Relaxed structures: amorphous Si70B24Al6 oxynitride with 17% N

A learned potential made each cell by melting and quenching, and DFT then relaxed it at 0 K.

A cell of the glass, with its volume free (Al2B9N11O52Si26), relaxed in r2SCAN+rVV10:
100
Lattice="10.6953 0 0 0 10.6953 0 0 0 10.6953" pbc="T T T"
O 4.532 3.231 0.063
Si 6.964 10.134 0.147
O 2.413 1.71 0.202
O 2.645 9.259 0.15
Si 6.929 5.639 0.272
B 1.178 1.488 0.743
O 7.674 4.335 0.914
N 7.208 0.823 1.102
Si 3.577 2.434 1.056
N 7.027 8.84 1.313
Si 5.579 7.891 1.387
O 9.817 7.864 1.374
O 6.158 6.371 1.54
Si 0.239 6.692 1.461
O 1.821 7.136 1.481
Si 2.583 8.599 1.624
B 8.571 0.879 1.681
O 4.512 1.329 1.745
O 8.992 2.148 1.979
Si 8.628 8.769 2.021
N 9.348 10.374 2.017
O 1.022 1.159 2.054
O 2.839 3.399 2.103
Si 7.959 3.404 2.228
Si 6.039 1.287 2.264
N 4.267 8.622 2.356
O 1.434 9.384 2.467
Si 0.288 10.522 2.642
O 6.56 2.74 2.791
O 10.665 5.783 2.763
O 5.933 0.119 3.389
O 8.67 4.251 3.381
Si 2.12 3.291 3.547
O 0.51 3.361 3.532
O 8.533 8.107 3.482
Si 4.806 9.657 3.691
Si 10.19 4.615 3.822
O 0.175 10.561 4.236
O 2.726 1.969 4.273
O 2.556 4.665 4.27
O 3.521 10.413 4.318
B 8.007 7.696 4.639
O 7.266 6.54 4.689
O 5.626 8.802 4.807
B 2.82 0.746 4.861
O 4.645 6.08 5.05
O 10.158 4.963 5.38
Si 3.373 5.206 5.518
Si 0.391 0.206 5.77
Si 6.106 6.148 5.761
N 8.139 8.529 5.847
O 10.373 1.631 6.022
N 2.069 0.472 6.106
O 5.773 1.938 6.135
Si 6.465 8.806 6.23
O 3.96 3.877 6.28
O 6.43 4.644 6.281
O 2.375 6.094 6.425
B 6.577 0.886 6.509
O 7.913 1.016 6.467
O 10.609 7.234 6.525
Si 5.46 3.419 6.719
O 10.424 9.771 6.725
O 6 7.362 6.883
Si 9.508 8.418 6.886
Al 9.603 4.901 7.03
N 6.022 10.29 7.007
Si 9.167 1.849 7.067
O 8.916 3.365 7.352
Si 1.2 6.669 7.374
Si 2.418 1.131 7.619
O 1.882 2.645 7.857
O 8.488 5.88 7.909
O 3.961 0.995 8.064
N 0.628 5.212 8.235
O 5.525 3.24 8.322
Si 4.928 10.412 8.309
O 9.606 1.112 8.434
O 1.708 7.715 8.431
N 8.968 8.14 8.499
O 3.977 9.069 8.603
O 1.549 0.229 8.693
Si 1.892 4.018 8.671
B 8.418 6.843 8.845
O 3.367 4.646 8.868
Si 10.685 0.468 9.394
Al 1.685 9.119 9.394
Si 4.798 4.12 9.46
B 9.287 9.149 9.479
B 0.47 5.164 9.789
B 4.687 8.939 9.836
N 10.608 9.544 9.786
O 5.786 5.285 9.881
O 8.27 9.959 9.938
N 5.54 10.135 9.903
O 7.917 6.625 10.138
O 1.164 4.029 10.153
O 0.108 1.505 10.607
O 4.855 7.84 10.596
O 10.67 6.029 10.661

A cell of the glass, with its volume free (Al2B9N11O54Si27), relaxed in r2SCAN+rVV10:
103
Lattice="11.2878 0 0 0 11.2878 0 0 0 11.2878" pbc="T T T"
Al 8.419 0.46 0.392
O 0.988 1.45 0.632
Si 2.539 1.875 0.57
B 5.148 7.717 0.719
O 8.541 8.147 0.845
O 5.828 8.864 0.789
B 8.666 6.813 0.974
O 3.191 5.536 1.183
O 0.671 4.541 1.414
N 9.778 0.737 1.645
Al 7.336 9.16 1.648
O 5.388 6.708 1.693
Si 0.102 1.068 1.937
O 7.626 10.958 1.975
O 3.145 2.219 2.07
O 8.385 6.213 2.173
Si 4.26 5.751 2.366
O 0.965 11.068 2.504
O 0.169 2.371 2.942
Si 0.448 3.977 2.882
O 4.752 4.278 2.88
Si 8.731 0.483 2.975
Si 4.002 2.913 3.239
O 2.345 8.815 3.325
N 7.311 8.522 3.419
O 1.97 4.204 3.49
Si 2.006 10.394 3.51
O 3.487 11.094 3.465
O 10.647 4.867 3.641
O 3.57 6.466 3.627
Si 8.108 7.029 3.575
O 8.034 1.783 3.709
O 5.095 1.82 3.775
O 9.504 10.977 4.21
Si 4.722 0.35 4.299
O 9.582 7.168 4.27
Si 3.338 7.91 4.276
O 6.041 10.777 4.416
O 7.227 6.01 4.519
O 4.762 8.61 4.496
Si 6.298 9.141 4.604
O 3.254 2.971 4.846
B 1.935 3.732 4.775
Si 10.355 5.87 4.885
B 8.129 2.222 5.042
O 1.46 10.703 4.979
B 9.719 0.298 5.425
N 7.346 3.314 5.601
O 0.392 6.388 5.625
N 0.944 3.728 5.651
Si 7.684 5.013 5.716
O 2.644 7.746 5.715
N 9.045 1.502 5.872
O 9.299 5.191 5.919
O 4.039 0.655 5.95
O 6.813 9.064 6.151
Si 3.695 2.299 6.335
Si 1.227 7.482 6.433
Si 0.753 10.371 6.386
O 0.35 8.827 6.482
N 10.639 11.274 6.533
O 4.948 3.03 6.895
Si 6.512 3.449 7.12
N 6.713 5.148 7.141
Si 1.098 3.272 7.208
O 4.476 9.615 7.216
Si 9.995 1.382 7.318
O 2.439 2.276 7.289
O 1.999 10.673 7.42
Si 3.576 10.903 7.374
Si 5.934 8.9 7.521
O 5.657 7.326 7.64
O 11.127 2.438 7.751
O 1.556 7.072 7.958
B 6.389 6.228 8.086
O 1.446 4.47 8.225
O 6.94 2.525 8.373
O 4.02 0.578 8.546
O 9.134 1.238 8.674
O 6.61 9.646 8.779
Si 0.998 5.884 8.88
O 10.656 5.942 8.99
O 8.894 3.887 9.254
Si 8.227 2.411 9.379
N 6.82 6.209 9.409
B 6.824 10.463 9.876
Si 4.562 1.004 10.014
O 4.715 2.629 10.014
Si 9.872 4.924 10.011
O 4.183 4.933 10.098
O 5.872 0.133 10.249
B 7.77 6.114 10.24
B 3.808 3.63 10.306
N 1.699 5.912 10.446
O 11.078 3.969 10.53
O 7.954 10.438 10.614
O 7.985 1.947 10.885
N 2.528 3.297 10.924
Si 3.336 6.079 10.93
O 4.168 7.472 11.027
N 8.869 5.907 11.055
O 3.461 0.721 11.183
Si 1.21 4.407 11.198

A cell of the glass, with its volume free (Al2B9N11O52Si26), relaxed in r2SCAN+rVV10:
100
Lattice="10.9638 0 0 0 10.9638 0 0 0 10.9638" pbc="T T T"
Si 0.082 0.027 0.238
O 1.617 0.596 0.167
Si 5.824 8.152 0.506
N 2.71 9.404 0.48
O 1.523 4.842 0.651
B 2.677 10.868 0.685
B 1.574 8.781 1.056
O 9.218 7.424 1.206
O 10.154 0.871 1.26
N 0.284 9.556 1.312
Si 8.683 4.074 1.35
N 1.258 7.419 1.4
O 5.302 9.399 1.39
O 3.632 0.485 1.45
O 6.544 7.137 1.533
O 7.939 2.702 1.711
O 10.227 3.807 1.724
O 6.155 0.928 1.762
Si 10.628 7.982 1.795
Si 1.802 5.864 1.851
Si 5.003 10.823 2.092
Si 7.986 6.857 2.185
O 8.16 5.268 2.335
O 3.317 5.588 2.36
Si 6.849 2.051 2.701
Al 10.633 10.959 2.701
O 0.799 5.413 3.044
O 1.295 2.779 3.139
O 5.894 3.304 3.112
Si 0.156 3.918 3.063
O 10.437 7.955 3.387
O 1.092 0.468 3.542
O 8.116 7.59 3.643
O 5.02 10.75 3.72
O 9.404 10.506 3.79
B 1.493 1.681 3.963
Si 3.625 5.589 3.962
O 7.237 1.466 4.152
B 9.303 8.031 4.175
O 3.299 7.098 4.33
O 10.227 3.821 4.412
O 5.157 5.34 4.367
Si 5.717 3.849 4.619
O 3.243 9.629 4.682
O 2.769 4.473 4.79
B 4.457 10.249 4.899
N 2.032 1.816 5.339
Si 2.722 8.218 5.277
O 4.665 2.828 5.367
O 1.155 7.963 5.446
Si 9.453 10.259 5.395
Al 6.712 0.586 5.539
N 9.521 8.538 5.533
Si 3.104 3.167 5.729
O 6.936 4.021 5.659
O 10.2 6.06 5.819
Si 10.296 4.455 5.897
O 10.712 0.146 6.013
N 5.226 10.496 6.103
O 8.093 10.694 6.11
Si 10.732 7.558 6.194
Si 1.186 0.736 6.459
O 0.677 4.137 6.703
O 9.202 3.661 6.767
O 3.37 8.156 6.754
Si 7.638 3.463 6.991
O 1.991 10.406 7.005
O 7.175 1.862 7.09
N 3.012 3.582 7.425
Si 5.458 9.92 7.744
O 0.967 1.682 7.76
O 0.046 7.686 7.776
Si 2.748 9.248 7.794
Si 1.355 3.238 7.863
O 6.381 8.55 7.88
O 4.763 5.464 7.982
B 7.458 0.843 8.071
B 3.644 4.636 8.191
O 6.395 0.108 8.447
O 7.328 4.139 8.409
O 8.677 0.728 8.662
B 0.924 7.417 8.802
O 8.801 9.263 8.79
N 4.06 9.741 8.778
N 2.023 8.305 9.031
Si 7.533 8.27 8.999
O 7.924 6.674 9.065
B 9.267 10.515 9.08
O 0.926 3.704 9.335
N 3.192 5.045 9.54
Si 7.485 5.191 9.63
Si 4.651 5.935 9.637
O 0.719 6.295 9.556
O 10.447 10.631 9.767
Si 1.581 5.002 10.035
Si 3.394 8.686 10.033
O 6.005 5.324 10.299
N 4.531 7.463 10.477
O 6.954 8.701 10.457
O 8.474 4.578 10.77

A cell of the glass, with its volume free (Al3B9N10O53Si25), relaxed in r2SCAN+rVV10:
100
Lattice="11.4189 0 0 0 11.4189 0 0 0 11.4189" pbc="T T T"
N 9.758 10.935 0.22
B 8.395 11.251 0.151
O 10.733 8.339 0.371
O 2.851 0.22 0.547
B 2.255 1.492 0.738
Si 2.555 5.943 0.743
O 1.989 7.505 0.695
O 9.585 2.406 0.856
Si 9.953 3.957 0.933
Si 0.867 8.619 0.909
Al 4.477 10.524 1.008
O 5.464 0.534 1.051
O 4.144 5.782 1.217
O 8.002 0.429 1.408
Al 9.936 0.852 1.468
O 6.812 2.794 1.564
O 11.386 3.999 1.654
Si 6.601 1.224 1.929
N 8.796 4.873 1.874
O 2.057 1.9 1.994
O 1.968 5.551 2.24
O 5.032 9.381 2.168
O 0.822 9.296 2.4
Si 7.381 4.025 2.487
O 11.136 0.426 2.588
Si 4.395 4.994 2.608
O 3.86 3.464 2.816
Si 0.679 4.84 2.82
O 8.924 7.612 2.851
N 6.108 5.014 2.967
Si 9.37 6.07 3.025
O 10.985 5.96 3.244
Si 2.538 2.675 3.318
Si 0.05 10.43 3.294
O 6.401 1.009 3.526
O 7.307 9.649 3.515
Si 5.758 9.045 3.553
O 10.01 9.849 3.727
O 7.958 3.216 3.816
Si 8.722 8.887 3.846
N 1.329 3.724 3.965
O 4.074 5.855 3.988
O 6.089 7.532 4.069
Si 5.67 6.003 4.32
O 2.787 1.487 4.413
O 8.705 5.614 4.453
O 1.041 10.781 4.543
O 4.748 9.663 4.692
O 10.28 3.505 4.826
Si 8.815 4.061 4.907
Si 6.57 1.25 5.121
Si 1.659 0.667 5.277
Si 0.376 3.294 5.302
O 8.665 8.433 5.401
O 8.109 0.918 5.621
O 0.486 1.72 5.63
O 5.997 2.69 5.627
O 6.013 5.381 5.795
O 5.73 0.195 6.005
Si 5.21 10.094 6.179
O 8.155 3.938 6.37
Si 6.523 3.992 6.445
O 0.608 4.214 6.607
O 6.339 9.03 6.593
O 2.293 0.272 6.682
B 8.508 0.414 6.824
Si 7.92 8.83 6.763
O 8.415 10.399 7.193
O 4.166 10.149 7.41
Si 3.259 11.402 7.907
N 8.988 1.034 7.978
O 6.183 3.811 8.027
N 8.242 7.847 8.022
Si 0.276 3.959 8.172
O 4.167 1.256 8.328
O 10.522 2.849 8.286
B 9.27 2.381 8.391
O 1.606 3.385 8.835
O 11.066 5.33 8.801
B 6.915 3.012 8.873
B 8.84 7.191 8.928
Al 8.935 10.867 8.914
O 8.265 3.125 9.007
O 2.388 11.054 9.209
B 4.632 2.099 9.28
O 10.14 9.724 9.377
N 6.14 1.96 9.56
O 3.974 3.041 9.945
B 10.235 5.423 9.87
O 9.324 6.486 9.901
B 6.811 0.884 10.015
Si 2.393 3.532 10.263
N 7.633 11.29 10.317
Si 2.491 10.512 10.713
O 10.177 4.525 10.858
N 2.174 4.992 10.914
Si 10.726 9.749 10.877
O 3.859 9.71 11.013
O 1.863 2.17 11.068
N 1.006 9.886 11.143

A cell of the glass, with its volume free (Al2B9N11O52Si26), relaxed in r2SCAN+rVV10:
100
Lattice="10.969 0 0 0 10.969 0 0 0 10.969" pbc="T T T"
O 8.557 2.612 0.236
O 4.093 4.183 0.274
O 10.273 10.861 0.367
O 8.8 5.486 0.525
Si 5.009 8.693 0.69
O 4.919 10.316 0.756
O 2.144 10.885 1.001
O 0.008 2.753 1.475
Si 9.382 2.531 1.577
O 2.554 5.789 1.634
Si 3.913 4.851 1.741
O 5.28 5.76 1.826
Si 10.235 10.648 1.96
Si 5.138 0.227 2.078
O 9.117 0.999 2.343
O 4.956 8.276 2.275
O 0.219 6.932 2.423
B 0.886 3.087 2.471
O 9.775 9.189 2.474
Si 2.165 0.458 2.621
O 3.827 0.873 2.615
O 8.833 3.619 2.624
N 6.556 0.353 2.744
O 0.505 0.189 2.763
Si 1.406 5.886 2.801
O 1.873 2.177 2.88
Si 5.423 6.887 2.988
N 3.851 3.993 3.226
N 1.048 4.27 3.264
O 6.965 7.065 3.434
Si 10.497 8.044 3.404
Si 7.844 0.857 3.553
B 8.194 3.54 3.819
O 2.428 10.522 4.035
O 2.025 6.619 4.107
Si 2.381 3.479 4.202
O 7.806 2.31 4.284
B 3.996 4.951 4.325
N 4.425 6.357 4.276
O 9.403 7.217 4.281
Si 8.038 6.405 4.415
O 0.528 8.77 4.446
N 7.976 4.71 4.579
B 3.197 7.093 4.612
O 8.562 10.812 4.565
Si 1.856 9.45 5.113
O 1.678 2.506 5.343
O 3.16 4.503 5.327
N 3.126 8.285 5.401
O 7.491 6.44 6.051
O 7.598 8.934 6.052
Si 8.497 10.265 6.076
Si 7.49 4.672 6.241
O 4.701 10.094 6.458
O 10.008 9.97 6.572
O 10.942 1.149 6.741
N 6.191 3.857 6.715
Si 4.144 8.526 6.738
N 1.484 10.119 6.713
B 0.141 10.776 6.685
Si 1.037 2.4 6.825
O 5.452 7.642 6.828
B 4.777 0.272 6.982
O 7.786 0.408 7.018
Si 7.07 7.756 7.056
O 8.778 4.573 7.187
O 0.172 3.689 7.293
N 4.767 1.427 7.571
Si 5.841 2.771 7.852
Si 10.163 4.768 7.923
O 10.887 6.212 7.88
O 2.067 2.181 8
N 3.282 8.473 8.207
Si 1.873 9.514 8.312
Si 7.631 0.559 8.631
N 7.654 7.697 8.558
O 7.007 2.063 8.802
O 0.57 8.641 8.777
Al 3.481 1.998 8.873
O 4.632 3.415 8.912
Si 0.495 7.08 9.128
O 6.72 10.287 9.174
O 4.495 6.079 9.33
O 9.074 0.427 9.375
O 9.659 4.666 9.532
Si 3.424 7.288 9.485
O 2.11 10.545 9.539
O 1.973 6.571 9.553
Si 7.356 8.81 9.724
Si 4.973 4.666 9.963
O 6.544 4.569 10.098
O 10.513 6.813 10.41
B 9.347 10.497 10.384
O 3.305 1.369 10.459
Al 8.118 4.149 10.546
O 8.704 9.319 10.528
B 9.69 5.773 10.564
B 2.527 0.282 10.702
O 3.738 8.089 10.864
O 6.357 8.277 10.908

A cell of the glass, with its volume free (Al2B9N11O54Si27), relaxed in r2SCAN+rVV10:
103
Lattice="11.0189 0 0 0 11.0189 0 0 0 11.0189" pbc="T T T"
O 4.067 2.526 0.113
Si 4.25 4.161 0.115
O 0.891 10.967 0.059
Si 1.866 8.022 0.231
O 8.823 8.165 0.321
O 4.615 9.365 0.321
O 7.511 1.911 0.603
N 9.016 4.087 0.627
Si 9.103 2.361 0.703
O 5.336 0.731 0.858
B 1.848 10.544 0.896
O 2.459 6.777 1.022
O 7.256 6.191 1.064
O 2.935 0.273 1.343
O 1.972 9.242 1.312
Si 4.338 10.472 1.425
O 3.999 4.835 1.571
Si 8.131 7.511 1.611
Si 6.646 1.286 1.793
Si 8.315 5.018 1.971
O 9.592 1.864 2.153
Si 3.348 6.17 2.225
O 7.352 10.9 2.191
O 7.229 8.574 2.395
B 6.624 9.792 2.459
N 9.102 6.532 2.576
N 5.191 9.898 2.766
O 4.454 7.221 2.865
O 6.014 2.116 2.99
N 7.652 4.231 3.176
O 2.286 5.781 3.349
Si 9.49 1.415 3.704
O 9.691 10.818 3.727
Si 4.785 8.547 3.776
Si 6.978 3.046 4.039
Si 9.373 6.896 4.218
O 10.251 8.29 4.342
O 8.106 1.873 4.421
O 10.745 2.063 4.452
O 3.429 8.968 4.551
O 1.645 3.699 4.78
Si 2.33 5.15 4.824
O 6.039 8.588 4.81
O 9.945 5.526 4.855
Si 9.98 9.792 4.949
O 3.874 4.892 5.234
O 8.091 7.215 5.204
O 6.106 3.517 5.331
Si 0.61 2.763 5.581
O 1.559 6.255 5.746
O 0.247 10.412 5.743
Si 7.394 8.557 5.771
B 2.993 9.241 5.811
N 3.961 2.197 6.05
N 8.636 9.76 6.029
Si 4.658 3.698 6.061
B 1.278 0.174 6.211
Si 3.945 0.653 6.241
N 2.622 10.63 6.151
Si 9.715 4.896 6.32
O 10.844 3.788 6.547
O 5.233 10.75 6.588
N 1.152 1.554 6.665
O 8.362 4.058 6.683
O 2.997 8.265 6.748
Si 1.856 7.155 7.075
O 9.182 1.532 7.31
O 6.688 8.585 7.256
O 9.876 6.065 7.4
Al 8.987 10.859 7.541
O 4.511 4.306 7.616
N 0.468 8.023 7.604
Si 8.565 2.909 7.825
B 10.276 7.253 7.84
Si 5.934 9.895 7.773
B 1.472 2.179 7.952
O 2.072 3.414 7.975
O 2.467 6.06 8.091
O 7.092 0.004 8.353
Si 3.094 4.595 8.4
B 10.688 9.052 8.429
O 7.121 2.452 8.499
N 10.488 10.459 8.682
B 6.574 1.286 8.819
N 9.569 8.125 8.77
O 4.832 9.505 8.835
O 9.436 3.612 9.018
O 1.13 1.61 9.146
O 7.847 5.633 9.51
O 5.411 1.235 9.554
Si 0.051 0.601 9.831
O 2.812 8.26 9.941
O 3.226 4.671 10.01
Si 4.421 8.47 10.009
Si 9.105 4.807 10.067
O 5.344 7.186 10.084
O 10.237 5.956 10.296
Si 9.93 7.55 10.314
Al 6.453 5.918 10.445
O 9.89 1.488 10.577
O 5.756 4.383 10.712
B 4.915 1.592 10.755
O 0.356 8.097 10.774
